Relaxed structures: Pca21 Bi2MoO6(100) on Cmce Bi2TeO6(010)

1 cell of Bi2MoO6(100) on 3 of Bi2TeO6(010), with [001] along [001]; the film is strained by −0.6% and −1.8% in the plane and +1.0% along its normal. The learned potential PET-MAD placed the film on the substrate, for up to three pairs of terminations. DFT then relaxed up to 6 Å on each side of the interface, with the rest of the substrate held and the rest of the film rigid, and the same atoms of each slab alone.

The interface (64 Bi, 14 Mo, 192 O and 18 Te atoms), relaxed in r2SCAN+rVV10:
288
Lattice="0 5.3732 0 -16.0861 0 0 0 0 60.48" pbc="T T F"
O -14.815 0.973 6.901
O -9.453 0.973 6.901
O -4.091 0.973 6.901
O -12.133 1.718 6.899
O -6.771 1.718 6.899
O -1.409 1.718 6.899
Bi -13.179 0.309 7.949
Bi -7.817 0.309 7.949
Bi -2.455 0.309 7.949
Bi -15.861 2.377 7.958
Bi -10.499 2.377 7.958
Bi -5.137 2.377 7.958
O -10.877 0.562 9.223
O -5.514 0.562 9.223
O -0.152 0.562 9.223
O -13.557 2.119 9.226
O -8.195 2.119 9.226
O -2.833 2.119 9.226
O -11.859 3.772 10.541
O -6.497 3.772 10.541
O -1.135 3.772 10.541
O -14.541 4.286 10.54
O -9.179 4.286 10.54
O -3.817 4.286 10.54
Te -10.761 0.004 11.032
Te -5.399 0.004 11.032
Te -0.037 0.004 11.032
Te -13.443 2.679 11.033
Te -8.081 2.679 11.033
Te -2.719 2.679 11.033
O -12.342 1.099 11.499
O -6.98 1.099 11.499
O -1.618 1.099 11.499
O -15.024 1.587 11.496
O -9.662 1.587 11.496
O -4.3 1.587 11.496
O -13.405 3.08 12.869
O -8.043 3.08 12.869
O -2.681 3.08 12.869
O -10.724 4.98 12.869
O -5.362 4.98 12.869
O 0 4.98 12.869
Bi -10.724 2.739 13.883
Bi -5.362 2.739 13.883
Bi 0 2.739 13.883
Bi -13.405 5.321 13.883
Bi -8.043 5.321 13.883
Bi -2.681 5.321 13.883
O -14.746 1.343 15.189
O -12.065 1.343 15.189
O -9.384 1.343 15.189
O -6.702 1.343 15.189
O -4.021 1.343 15.189
O -1.341 1.343 15.189
O -14.746 4.03 15.151
O -12.065 4.03 15.151
O -9.384 4.03 15.151
O -6.703 4.03 15.151
O -4.021 4.03 15.151
O -1.341 4.03 15.151
Bi -10.724 0.052 16.457
Bi -5.362 0.052 16.457
Bi 0 0.052 16.457
Bi -13.405 2.635 16.457
Bi -8.043 2.635 16.457
Bi -2.681 2.635 16.457
O -13.405 0.393 17.471
O -8.043 0.393 17.471
O -2.681 0.393 17.471
O -10.724 2.293 17.471
O -5.362 2.293 17.471
O 0 2.293 17.471
O -14.746 4.03 18.851
O -12.065 4.03 18.851
O -9.384 4.03 18.851
O -6.702 4.03 18.851
O -4.021 4.03 18.851
O -1.341 4.03 18.851
Te -13.405 0 19.293
Te -8.043 0 19.293
Te -2.681 0 19.293
Te -10.724 2.687 19.293
Te -5.362 2.687 19.293
Te 0 2.687 19.293
O -14.746 1.343 19.735
O -12.065 1.343 19.735
O -9.384 1.343 19.735
O -6.703 1.343 19.735
O -4.021 1.343 19.735
O -1.341 1.343 19.735
O -10.724 3.08 21.115
O -5.362 3.08 21.115
O 0 3.08 21.115
O -13.405 4.98 21.115
O -8.043 4.98 21.115
O -2.681 4.98 21.115
Bi -13.405 2.739 22.129
Bi -8.043 2.739 22.129
Bi -2.681 2.739 22.129
Bi -10.724 5.321 22.129
Bi -5.362 5.321 22.129
Bi 0 5.321 22.129
O -14.746 1.343 23.435
O -12.065 1.343 23.435
O -9.384 1.343 23.435
O -6.702 1.343 23.435
O -4.021 1.343 23.435
O -1.341 1.343 23.435
O -14.746 4.03 23.397
O -12.065 4.03 23.397
O -9.384 4.03 23.397
O -6.703 4.03 23.397
O -4.021 4.03 23.397
O -1.341 4.03 23.397
Bi -13.405 0.052 24.703
Bi -8.043 0.052 24.703
Bi -2.681 0.052 24.703
Bi -10.724 2.635 24.703
Bi -5.362 2.635 24.703
Bi 0 2.635 24.703
O -10.724 0.393 25.717
O -5.362 0.393 25.717
O 0 0.393 25.717
O -13.405 2.293 25.717
O -8.043 2.293 25.717
O -2.681 2.293 25.717
O -1.628 4.28 27.034
O -15.01 3.8 27.149
O -9.64 3.78 27.097
O -4.295 3.796 27.126
O -6.979 4.277 27.132
O -12.318 4.262 27.157
Te -0.068 0.01 27.531
Te -13.45 2.677 27.547
Te -8.065 2.68 27.542
Te -2.703 2.713 27.547
Te -10.729 5.359 27.535
Te -5.39 0.007 27.553
O -14.562 1.08 27.984
O -9.15 1.073 27.97
O -3.811 1.102 28.027
O -11.836 1.572 27.976
O -6.487 1.604 27.997
O -1.138 1.639 27.969
O -0.29 4.878 29.29
O -13.457 3.12 29.369
O -8.197 3.129 29.371
O -2.795 3.257 29.37
O -10.729 4.857 29.364
O -5.538 4.867 29.364
Bi -13.096 0.049 30.364
Bi -7.946 4.985 30.51
Bi -2.411 5.148 30.548
Bi -10.789 2.933 30.575
Bi -15.66 3.147 30.73
Bi -5.138 3.067 30.685
O -14.82 4.961 31.356
O -12.255 3.935 31.64
O -6.697 3.922 31.701
O -9.443 4.085 31.703
O -3.901 4.311 31.687
O -1.136 4.128 31.879
O -12.334 1.286 32.014
O -14.749 2.554 32.638
Mo -13.043 2.311 33.373
Bi -15.909 4.877 33.695
Bi -10.344 4.946 33.775
O -11.374 2.799 33.91
O -13.597 3.922 34.544
O -13.501 1.182 34.612
O -1.116 0.803 34.804
O -8.988 0.935 34.823
O -0.979 3.531 34.805
O -9.066 3.705 34.88
O -5.275 0.486 35.123
O -3.761 2.8 35.224
O -11.471 5.285 35.768
Bi -2.443 4.676 35.965
Mo -5.045 1.915 36.082
Bi -10.144 2.221 36.103
Mo -13.176 4.725 36.148
Bi -16.084 2.067 36.218
Bi -7.743 4.918 36.155
O -6.728 2.518 36.319
O -14.889 5.189 36.484
O -12.839 3.348 37.15
O -4.668 3.844 37.394
O -9.023 0.91 37.536
O -1.253 3.511 37.47
O -1.22 0.816 37.558
O -4.463 1.201 37.644
O -8.995 3.612 37.597
O -12.859 0.666 37.883
O -6.719 5.332 38.527
O -14.838 2.473 38.573
Bi -15.995 4.735 38.813
Bi -7.763 2.111 38.859
Mo -5.021 4.728 38.855
Mo -13.104 2.051 38.987
Bi -10.272 4.778 39.013
Bi -2.416 1.987 39.058
O -11.317 2.566 39.231
O -3.298 5.156 39.329
O -5.361 3.395 39.985
O -13.363 3.967 40.07
O -9.029 0.9 40.274
O -0.994 3.519 40.263
O -0.992 0.829 40.362
O -9.026 3.577 40.353
O -5.361 0.707 40.643
O -13.363 1.28 40.561
O -3.295 2.466 41.301
O -11.31 5.247 41.404
Bi -10.321 2.075 41.607
Mo -13.077 4.746 41.644
Bi -2.279 4.701 41.589
Mo -5.041 2.05 41.745
Bi -15.835 2.031 41.808
Bi -7.796 4.78 41.79
O -6.805 2.55 42.027
O -14.834 5.139 42.075
O -12.822 3.378 42.729
O -4.744 3.933 42.854
O -9.098 0.882 43.038
O -1.048 3.502 43.034
O -1.05 0.825 43.125
O -9.098 3.58 43.114
O -4.744 1.248 43.301
O -12.825 0.691 43.43
O -14.84 2.444 44.083
O -6.806 5.236 44.123
Bi -15.841 4.721 44.349
Bi -7.8 2.094 44.358
Mo -5.041 4.737 44.409
Mo -13.082 2.058 44.514
Bi -2.281 2.017 44.571
Bi -10.318 4.762 44.553
O -11.317 2.566 44.759
O -3.298 5.156 44.857
O -5.361 3.395 45.513
O -13.363 3.967 45.598
O -9.029 0.9 45.802
O -0.994 3.519 45.791
O -0.992 0.829 45.89
O -9.026 3.577 45.881
O -13.363 1.28 46.089
O -5.361 0.707 46.171
O -3.295 2.466 46.829
O -11.31 5.247 46.932
Bi -10.321 2.075 47.134
Bi -2.279 4.701 47.116
Mo -13.077 4.746 47.172
Mo -5.011 2.045 47.299
Bi -15.959 2.07 47.327
Bi -7.775 4.755 47.315
O -14.8 5.13 47.619
O -6.757 2.61 47.656
O -12.694 3.424 48.331
O -4.547 3.933 48.397
O -9.076 0.891 48.593
O -1.149 3.504 48.586
O -9.084 3.583 48.637
O -1.17 0.85 48.727
O -4.641 1.206 48.782
O -12.782 0.756 48.975
O -14.862 2.53 49.363
O -6.704 5.266 49.834
Bi -15.897 4.656 49.943
Mo -13.231 2.112 49.982
Bi -7.79 2.15 49.979
Mo -5.018 4.598 49.994
Bi -10.227 4.843 50.072
Bi -2.247 1.886 50.292
O -11.536 2.512 50.715
O -3.609 5.349 50.804
O -5.288 3.16 50.927
O -13.689 3.974 51.088
O -9.135 0.917 51.303
O -0.638 3.189 51.299
O -9.083 3.549 51.351
O -13.957 1.283 51.46
O -0.894 0.626 51.567
O -11.592 0.113 52.544
Bi -10.325 2.197 52.463
Bi -15.711 1.871 52.653
Mo -13.153 4.605 52.697
O -12.752 3.144 53.536
O -14.527 5.272 53.593

The strained slab of Pca21 Bi2MoO6(100) alone (28 Bi, 14 Mo and 84 O atoms), relaxed in r2SCAN+rVV10:
126
Lattice="0 5.3732 0 -16.0861 0 0 0 0 34.56" pbc="T T F"
O -14.152 2.82 6.574
O -12.482 0.62 6.764
Mo -13.133 1.955 7.659
Bi -15.763 4.831 7.985
Bi -10.392 4.854 8.03
O -11.647 2.838 8.233
O -14.201 1.044 8.888
O -0.876 3.507 9.09
O -14.038 3.766 9.069
O -0.883 0.703 9.184
O -9.198 0.852 9.163
O -9.215 3.625 9.275
O -5.312 0.487 9.563
O -11.769 0.068 9.655
O -3.687 2.724 9.661
Bi -2.324 4.681 10.313
Mo -13.32 4.742 10.423
Mo -5.049 1.93 10.482
Bi -10.284 2.153 10.467
Bi -7.836 4.852 10.537
Bi -15.984 2.066 10.582
O -6.727 2.602 10.65
O -14.895 5.236 11.078
O -12.73 3.484 11.473
O -1.227 3.556 11.824
O -4.651 3.89 11.755
O -1.236 0.836 11.913
O -9.069 0.912 11.88
O -9.069 3.602 11.951
O -4.542 1.254 12.084
O -12.751 0.782 12.164
O -14.796 2.516 12.898
O -6.755 5.32 12.867
Bi -7.787 2.105 13.198
Bi -16 4.785 13.211
Mo -5.027 4.759 13.215
Mo -13.085 2.079 13.342
Bi -2.418 2.015 13.407
Bi -10.304 4.782 13.405
O -11.317 2.596 13.594
O -3.298 5.186 13.692
O -5.361 3.425 14.348
O -13.363 3.997 14.433
O -9.029 0.93 14.637
O -0.994 3.549 14.626
O -0.991 0.859 14.725
O -9.026 3.607 14.716
O -13.363 1.31 14.924
O -5.36 0.737 15.006
O -3.295 2.496 15.664
O -11.31 5.277 15.767
Bi -10.321 2.106 15.969
Bi -2.279 4.731 15.951
Mo -13.077 4.776 16.007
Mo -5.041 2.08 16.107
Bi -15.834 2.061 16.171
Bi -7.796 4.81 16.153
O -6.805 2.58 16.39
O -14.833 5.169 16.438
O -12.822 3.408 17.092
O -4.744 3.963 17.216
O -9.098 0.912 17.401
O -1.048 3.532 17.397
O -1.05 0.855 17.488
O -9.098 3.61 17.477
O -4.744 1.278 17.664
O -12.825 0.721 17.793
O -14.84 2.474 18.446
O -6.806 5.266 18.486
Bi -7.8 2.124 18.721
Bi -15.841 4.752 18.712
Mo -5.041 4.767 18.772
Bi -2.281 2.047 18.934
Mo -13.082 2.089 18.877
Bi -10.318 4.792 18.916
O -11.317 2.596 19.122
O -3.298 5.186 19.22
O -5.361 3.425 19.876
O -13.363 3.997 19.961
O -9.029 0.93 20.165
O -0.994 3.549 20.153
O -9.026 3.607 20.244
O -0.991 0.859 20.253
O -5.36 0.737 20.534
O -13.363 1.31 20.451
O -3.295 2.496 21.192
O -11.31 5.277 21.295
Bi -10.321 2.106 21.497
Bi -2.279 4.731 21.479
Mo -13.077 4.776 21.535
Bi -15.959 2.1 21.69
Mo -5.011 2.075 21.662
Bi -7.775 4.785 21.678
O -6.757 2.64 22.019
O -14.8 5.16 21.982
O -12.694 3.454 22.694
O -4.547 3.963 22.759
O -1.149 3.534 22.949
O -9.076 0.921 22.956
O -9.084 3.613 23
O -1.17 0.88 23.09
O -4.641 1.236 23.145
O -12.782 0.786 23.338
O -14.862 2.56 23.726
O -6.704 5.296 24.197
Mo -13.231 2.142 24.345
Bi -7.79 2.18 24.342
Bi -15.897 4.686 24.306
Mo -5.018 4.628 24.357
Bi -10.227 4.873 24.435
Bi -2.247 1.916 24.655
O -11.536 2.542 25.077
O -3.609 0.006 25.167
O -5.288 3.19 25.29
O -13.689 4.004 25.45
O -9.135 0.947 25.666
O -0.637 3.219 25.662
O -9.083 3.579 25.714
O -13.957 1.313 25.823
O -0.894 0.656 25.929
Bi -10.325 2.227 26.826
O -11.592 0.143 26.907
Bi -15.711 1.901 27.015
Mo -13.153 4.635 27.06
O -12.752 3.174 27.899
O -14.527 5.302 27.956
